Relaxed crystal structures

GaPO4 (P-43m), relaxed in r2SCAN:
{"group": "P-43m", "cell": {"a": 3.891}, "sites": [["Ga", "1a", 0, 0, 0], ["P", "1b", 0.5, 0.5, 0.5], ["O", "4e", 0.2731, 0.2731, 0.2731]]}

GaPO4 (P21), relaxed in r2SCAN:
{"group": "P2_1", "cell": {"a": 4.977, "b": 4.631, "c": 7.05, "beta": 90.49}, "sites": [["Ga", "2a", 0.0572, 0.32, 0.8752], ["P", "2a", 0.4257, 0.6642, 0.3771], ["O", "2a", 0.9709, 0.2045, 0.1086], ["O", "2a", 0.5302, 0.8393, 0.5572], ["O", "2a", 0.1312, 0.7138, 0.3513], ["O", "2a", 0.5921, 0.7255, 0.2075]]}

GaPO4 (I41), relaxed in r2SCAN:
{"group": "I4_1", "cell": {"a": 4.355, "c": 17.721}, "sites": [["Ga", "4a", 0, 0, 0.1455], ["P", "4a", 0, 0, 0.0068], ["O", "8b", 0.1886, 0.2847, 0.2051], ["O", "8b", 0.8131, 0.2019, 0.0624]]}

GaPO4 (Cmmm), relaxed in r2SCAN:
{"group": "Cmmm", "cell": {"a": 5.904, "b": 6.381, "c": 2.736}, "sites": [["Ga", "2a", 0, 0, 0], ["P", "2c", 0.5, 0, 0.5], ["O", "4h", 0.2188, 0, 0.5], ["O", "4i", 0, 0.3242, 0]]}

GaPO4 (Cmcm), no spin, relaxed in r2SCAN:
{"group": "Cmcm", "cell": {"a": 6.19, "b": 7.2, "c": 5.927}, "sites": [["Ga", "4c", 0, 0.5693, 0.25], ["P", "4c", 0, 0.1816, 0.25], ["O", "8g", 0.1967, 0.0574, 0.25], ["O", "8f", 0, 0.3238, 0.0516]]}

GaPO4 (Cmcm), relaxed in r2SCAN:
{"group": "Cmcm", "cell": {"a": 6.19, "b": 7.2, "c": 5.927}, "sites": [["Ga", "4c", 0, 0.5693, 0.25], ["P", "4c", 0, 0.1816, 0.25], ["O", "8g", 0.1967, 0.0574, 0.25], ["O", "8f", 0, 0.3238, 0.0516]]}
